Relaxed surfaces of La2WO6 (P-3)

Miller indices refer to the conventional cell with roughly a = 8.9 Å, c = 5.3 Å. A slab's termination, or an adsorbate's site, needn't be the most stable one. Unless it was free, the lattice is the bulk crystal's, which may come from another functional.

A (11-21) slab (18 La, 54 O and 9 W atoms), relaxed in r2SCAN+U:
81
Lattice="10.4112 0 0 -1.1274 10.3499 0 0 0 25.5062" pbc="T T F"
O 7.382 4.564 7.522
O 2 0.309 8.112
O -0.23 5.738 8.249
O 8.217 7.415 8.179
O 0.096 2.493 8.583
W 8.377 5.583 8.577
O 2.436 8.407 8.67
O 6.818 0.154 8.78
La -0.018 8.38 8.844
O 4.64 6.975 8.972
La 4.5 0.34 9.192
La 5.15 4.694 9.197
O 8.794 10.281 9.195
W 1.01 1.132 9.414
La 8.281 1.793 9.583
La 6.539 8.505 9.637
O 6.973 5.991 9.836
O 5.669 2.445 9.877
O 2.434 2.273 9.992
O 8.829 4.377 9.962
W 3.115 7.359 10.037
La 0.859 4.409 10.147
O 3.116 5.412 10.11
O 1.177 7.041 10.324
O 4.177 8.905 10.497
O 0.662 10.053 10.68
O 0.022 1.848 11.123
O 8.709 7.881 11.262
O 4.598 0.881 11.502
O 5.485 4.362 11.527
O 7.496 2.739 11.693
O 6.921 10.002 11.674
W 5.613 2.428 11.861
O 3.042 7.375 11.991
La 7.715 5.334 12.131
O -0.189 5.39 12.169
O 6.221 7.478 12.199
La 2.212 1.429 12.398
O 1.85 3.922 12.427
La 0.551 7.871 12.556
W 7.692 8.576 12.753
La 4.423 9.281 12.95
O 4.251 2.879 13.079
La 3.889 5.373 13.108
O 6.29 1.412 13.337
O 9.164 9.674 13.307
La 8.798 1.468 13.375
O 1.931 9.777 13.515
W 0.488 4.374 13.645
O 9.016 4.063 13.813
O 8.463 7.15 13.833
O 0.616 2.439 13.98
O 1.503 5.921 14.004
O 6.675 9.271 14.244
O 6.079 4.954 14.383
O 4.312 7.098 14.826
O 0.797 8.247 15.009
O 3.797 10.111 15.182
O 2.985 1.39 15.396
La 5.242 2.393 15.359
O 7.683 2.425 15.544
O 3.667 4.529 15.514
W 1.859 9.793 15.469
O 0.432 4.356 15.629
O 9.54 0.811 15.67
La 8.232 5.009 15.923
La 8.845 8.647 15.869
W 5.091 5.67 16.092
La 0.951 2.108 16.309
La 1.601 6.462 16.314
O 6.59 6.871 16.311
O 0.334 10.176 16.534
O -0.716 6.648 16.726
La 4.992 8.772 16.663
O 2.537 8.744 16.836
W 8.135 1.219 16.929
O 6.005 4.309 16.923
O 6.331 1.064 17.257
O 7.168 9.737 17.327
O 4.101 6.493 17.394
O 9.13 2.237 17.984

A (11-20) slab (18 La, 54 O and 9 W atoms), relaxed in r2SCAN+U with the first 29 atoms held:
81
Lattice="5.3203 0 0 0 15.5003 0 0 0 28.7887" pbc="T T F"
La 1.301 5.519 12.02
La 4.019 2.231 12.295
O 4.25 15.173 12.819
La 4.019 8.453 12.902
O 0.104 10.542 12.946
O 2.565 10.455 12.914
O 1.071 1.201 13.324
O 2.755 3.945 13.549
O 5.216 4.017 13.49
La 4.019 12.566 13.512
O 2.755 6.509 13.759
O 5.216 6.525 13.851
O 1.071 13.973 13.89
W 0 0 14.394
W 3.975 5.167 14.394
W 1.345 10.334 14.394
O 4.25 1.528 14.899
O 0.104 8.975 14.938
O 2.565 8.991 15.03
O 2.565 11.555 15.239
La 1.301 2.934 15.277
O 0.104 11.483 15.299
O 4.25 14.3 15.465
O 5.216 4.958 15.842
O 2.755 5.046 15.875
La 1.301 7.047 15.887
O 1.071 0.327 15.97
La 1.301 13.269 16.494
La 4.019 9.982 16.769
O 2.582 2.847 8.435
O 0.071 2.864 8.425
O 4.591 7.356 8.417
La 3.791 9.75 8.4
La 3.966 0.758 8.713
O 1.45 9.016 8.902
O 5.052 11.686 8.931
O 2.655 11.624 9.111
La 3.958 4.912 9.174
O 2.715 14.282 9.196
O 5.151 14.331 9.345
O 1.587 6.175 9.454
W 1.322 2.687 9.815
W 0.539 7.642 9.797
W 3.904 12.941 9.803
O 0.097 1.298 10.443
O 4.533 9.206 10.42
O 2.536 1.281 10.485
O 0.092 3.827 10.751
O 2.574 3.843 10.77
La 1.197 10.842 10.807
O 4.623 6.491 10.902
O 5.152 12.736 11.303
La 1.25 14.751 11.318
O 2.728 12.846 11.358
O 1.359 8.024 11.477
O 3.961 7.476 17.312
O 2.593 2.654 17.431
La 4.07 0.749 17.471
O 0.169 2.764 17.485
O 0.697 9.009 17.887
La 4.124 4.659 17.982
O 2.747 11.657 18.019
O 5.229 11.673 18.038
O 2.785 14.219 18.304
O 5.223 14.202 18.345
O 0.787 6.295 18.369
W 1.417 2.559 18.986
W 4.782 7.858 18.991
W 3.998 12.814 18.974
O 3.733 9.325 19.335
O 0.17 1.17 19.444
O 2.605 1.218 19.593
La 1.363 10.588 19.614
O 2.665 3.876 19.678
O 0.269 3.815 19.858
O 3.87 6.484 19.887
La 1.355 14.742 20.076
La 1.53 5.75 20.389
O 0.729 8.144 20.371
O 5.249 12.637 20.363
O 2.739 12.653 20.353

A (0001) slab (12 La, 36 O and 6 W atoms), relaxed in r2SCAN+U:
54
Lattice="8.9491 0 0 -4.4746 7.7502 0 0 0 26.0903" pbc="T T F"
O 4.003 1.091 7.909
O 6.003 2.921 7.909
O 3.418 3.738 7.909
W 4.475 2.583 8.839
La -1.027 2.683 9.275
La 2.665 5.519 9.275
La -1.638 7.298 9.275
O 7.426 0.305 9.61
O 1.026 1.166 9.61
O 4.972 6.278 9.61
O 0.875 3.981 10.334
O -1.464 5.002 10.334
O 0.59 6.517 10.334
O 3.851 1.269 10.368
O 5.925 2.7 10.368
O 3.648 3.781 10.368
W 0 0 10.814
W 0 5.167 11.572
La 5.856 0.739 11.737
O -0.552 1.562 11.719
La 2.187 2.31 11.737
La 5.381 4.702 11.737
O 3.398 6.491 11.719
O -2.846 7.447 11.719
O 0.88 4.008 12.822
O -1.444 4.984 12.822
O 0.564 6.508 12.822
O 3.911 1.242 13.269
O 5.918 2.766 13.269
O 3.595 3.743 13.269
O 7.321 0.303 14.372
O 1.077 1.259 14.372
La -0.907 3.049 14.353
La 2.288 5.441 14.353
O 5.026 6.188 14.372
La -1.381 7.011 14.353
W 4.475 2.583 14.518
W 0 0 15.276
O 0.826 3.969 15.722
O -1.45 5.05 15.722
O 0.624 6.481 15.722
O 3.885 1.233 15.756
O 5.939 2.748 15.756
O 3.6 3.769 15.756
O -0.497 1.472 16.481
O 3.449 6.584 16.481
O -2.952 7.445 16.481
La 6.112 0.452 16.816
La 1.81 2.231 16.816
La 5.502 5.067 16.816
W 0 5.167 17.252
O 1.056 4.012 18.181
O -1.528 4.829 18.181
O 0.472 6.659 18.181

A (01-11) slab (18 La, 54 O and 9 W atoms), relaxed in r2SCAN+U with the first 29 atoms held:
81
Lattice="8.9491 0 0 -4.4746 9.4006 0 0 0 28.5192" pbc="T T F"
O 0.504 5.369 11.927
La 6.574 0.736 12.23
O 5.379 2.886 12.206
O -0.905 2.769 12.539
La -2.1 4.919 12.515
O 3.97 0.286 12.818
O 1.448 1.994 13.071
La -2.982 8.876 13.095
O 5.11 6.558 13.153
O 1.575 8.158 13.868
O 8.406 0.701 13.958
La 3.592 2.788 13.978
O 2.994 5.352 13.982
W 0 2.524 14.212
O -1.071 7.437 14.363
O -0.845 4.221 14.527
O 5.32 4.445 14.604
W 0 9.033 14.566
O 5.545 1.228 14.769
W 4.475 6.142 14.919
O 1.48 3.314 15.15
La 0.883 5.878 15.154
O 5.018 7.964 15.173
O 2.899 0.508 15.263
O -0.635 2.107 15.978
La 2.982 9.19 16.036
O 3.027 6.672 16.06
O 0.504 8.38 16.313
O 5.379 5.897 16.593
O 0.683 9.324 7.852
O 3.444 9.102 7.992
La 1.823 7.354 8.072
La 6.53 1.64 8.215
O -0.521 6.65 8.45
O -2.969 8.392 8.603
O 5.251 3.606 8.767
La 6.076 5.94 8.927
O 1.574 5.237 9.449
O 3.927 7.066 9.375
W 4.501 8.932 9.611
O 3.103 2.25 9.661
La -0.887 9.164 9.715
O 8.258 1.324 9.79
O -1.052 4.435 9.956
O 5.416 1.433 10.207
W 0.041 5.946 10.233
O 1.052 7.661 10.346
W 4.499 3.16 10.505
O 1.447 0.315 10.696
O 5.042 5.015 10.791
O -1.596 6.889 10.843
La 0.974 2.772 10.862
O 3.793 8.554 11.346
O 3.051 3.761 11.6
La 3.064 6.226 11.74
La 6.567 3.73 16.651
O 4.049 3.097 16.884
O -0.886 5.805 16.96
La -2.011 7.961 17.007
O 0.565 0.068 17.514
La 1.386 2.445 17.533
O 1.456 4.963 17.463
O 6.201 1.56 18.004
O 3.49 0.799 18.294
O -0.54 3.646 18.261
O 2.98 8.241 18.283
La 3.505 5.642 18.359
W 4.383 2.398 18.695
W -0.011 5.562 18.746
O 5.535 3.997 18.896
O -0.789 7.282 18.918
O 2.941 3.369 19.274
W 4.328 9.154 19.296
La 0.934 8.836 19.372
O 1.493 6.334 19.537
O 0.478 1.465 19.645
O -3.636 7.794 19.787
La 7.321 2.75 20.119
O 5.065 1.735 20.309
O -0.71 4.968 20.302
O 7.44 0.102 20.507
